Relaxed structures: Immm CsS(011) on F-43m CdTe(110)

3 cells of CsS(011) on 3 of CdTe(110), with [11-1] along [001]; the film is strained by +3.5% and −1.6% in the plane and −0.5% along its normal. The learned potential PET-MAD placed the film on the substrate, for up to three pairs of terminations. DFT then relaxed up to 6 Å on each side of the interface, with the rest of the substrate held and the rest of the film rigid, and the same atoms of each slab alone.

The interface (30 Cd, 24 Cs, 24 S and 30 Te atoms), relaxed in r2SCAN+rVV10:
108
Lattice="0 6.5269 0 -13.8457 0 0 0 0 57.6" pbc="T T F"
Te -9.233 5.041 6.984
Te -4.618 5.041 6.984
Te -0.002 5.041 6.984
Cd -11.542 3.733 7.79
Cd -6.927 3.733 7.79
Cd -2.311 3.733 7.79
Cd -9.231 6.459 9.404
Cd -4.616 6.459 9.404
Cd -0.001 6.459 9.404
Te -11.541 1.579 9.532
Te -6.926 1.579 9.532
Te -2.31 1.579 9.532
Cd -11.538 3.264 11.795
Cd -6.923 3.264 11.795
Cd -2.308 3.264 11.795
Te -9.23 4.895 11.795
Te -4.615 4.895 11.795
Te 0 4.895 11.795
Cd -9.23 0 14.102
Cd -4.615 0 14.102
Cd 0 0 14.102
Te -11.538 1.632 14.102
Te -6.923 1.632 14.102
Te -2.308 1.632 14.102
Cd -11.538 3.264 16.41
Cd -6.923 3.264 16.41
Cd -2.308 3.264 16.41
Te -9.23 4.895 16.41
Te -4.615 4.895 16.41
Te 0 4.895 16.41
Cd -9.23 0 18.718
Cd -4.615 0 18.718
Cd 0 0 18.718
Te -11.538 1.632 18.718
Te -6.923 1.632 18.718
Te -2.308 1.632 18.718
Cd -11.538 3.264 21.025
Cd -6.923 3.264 21.025
Cd -2.308 3.264 21.025
Te -9.23 4.895 21.025
Te -4.615 4.895 21.025
Te 0 4.895 21.025
Cd -9.23 0 23.333
Cd -4.615 0 23.333
Cd 0 0 23.333
Te -11.538 1.632 23.333
Te -6.923 1.632 23.333
Te -2.308 1.632 23.333
Te -9.284 4.834 25.608
Te -4.642 4.822 25.569
Cd -6.983 3.194 25.717
Cd -2.3 3.218 25.694
Te -13.842 4.888 25.656
Cd -11.57 3.142 25.768
Cd -4.578 0.509 27.201
Cd -9.26 0.36 27.473
Cd -0.062 0.493 27.459
Te -6.911 1.71 28.098
Te -2.355 1.859 28.144
Te -11.556 1.75 28.218
Cs -13.433 4.648 30.925
Cs -4.322 0.399 31.23
Cs -8.876 2.696 31.178
S -0.99 1.244 31.481
S -10.249 5.875 31.494
S -5.576 3.63 31.642
S -10.822 4.664 33.138
S -1.484 0.076 33.172
S -6.166 2.439 33.282
Cs -12.136 1.294 33.648
Cs -2.809 3.327 33.669
Cs -7.534 5.652 33.692
Cs -1.591 0.351 36.666
Cs -6.206 2.527 36.666
Cs -10.821 4.703 36.666
S -12.148 1.384 37.171
S -2.918 3.56 37.171
S -7.533 5.736 37.171
S -12.749 0.18 38.797
S -3.519 2.356 38.797
S -8.134 4.531 38.797
Cs -9.459 1.212 39.3
Cs -0.228 3.387 39.3
Cs -4.843 5.563 39.3
Cs -12.691 0.297 42.292
Cs -3.46 2.473 42.292
Cs -8.075 4.648 42.292
S -9.402 1.33 42.797
S -0.172 3.505 42.797
S -4.787 5.681 42.797
S -10.003 0.125 44.423
S -0.773 2.301 44.423
S -5.388 4.477 44.423
Cs -6.713 1.157 44.926
Cs -11.328 3.333 44.926
Cs -2.097 5.508 44.926
Cs -9.966 0.261 47.925
Cs -0.736 2.437 47.925
Cs -5.351 4.612 47.925
S -6.691 1.294 48.396
S -11.306 3.47 48.396
S -2.075 5.646 48.396
S -7.247 0.096 50.058
S -11.862 2.272 50.058
S -2.632 4.447 50.058
Cs -3.989 1.078 50.525
Cs -8.604 3.254 50.525
Cs -13.219 5.429 50.525

The strained slab of Immm CsS(011) alone (24 Cs and 24 S atoms), relaxed in r2SCAN+rVV10:
48
Lattice="0 6.5269 0 -13.8457 0 0 0 0 33.6" pbc="T T F"
Cs -4.293 0.5 7.068
Cs -8.911 2.67 7.071
Cs -13.527 4.841 7.07
S -1.034 1.466 7.547
S -10.268 5.816 7.549
S -5.651 3.649 7.551
S -1.608 0.263 9.197
S -6.221 2.442 9.201
S -10.84 4.612 9.199
Cs -12.163 1.291 9.678
Cs -2.928 3.47 9.678
Cs -7.548 5.648 9.679
Cs -1.577 0.398 12.673
Cs -6.192 2.574 12.673
Cs -10.807 4.749 12.673
S -12.135 1.431 13.178
S -2.904 3.607 13.178
S -7.519 5.782 13.178
S -12.735 0.227 14.804
S -3.505 2.402 14.804
S -8.12 4.578 14.804
Cs -9.445 1.258 15.307
Cs -0.214 3.434 15.307
Cs -4.83 5.609 15.307
Cs -12.677 0.344 18.299
Cs -3.446 2.519 18.299
Cs -8.062 4.695 18.299
S -9.389 1.376 18.805
S -0.158 3.552 18.805
S -4.773 5.728 18.805
S -9.989 0.172 20.43
S -0.759 2.348 20.43
S -5.374 4.523 20.43
Cs -6.699 1.204 20.933
Cs -11.314 3.379 20.933
Cs -2.084 5.555 20.933
Cs -9.952 0.307 23.932
Cs -0.722 2.483 23.932
Cs -5.337 4.659 23.932
S -6.677 1.341 24.404
S -11.292 3.517 24.404
S -2.061 5.692 24.404
S -7.233 0.143 26.066
S -11.848 2.318 26.066
S -2.618 4.494 26.066
Cs -3.975 1.125 26.532
Cs -8.59 3.3 26.532
Cs -13.205 5.476 26.532
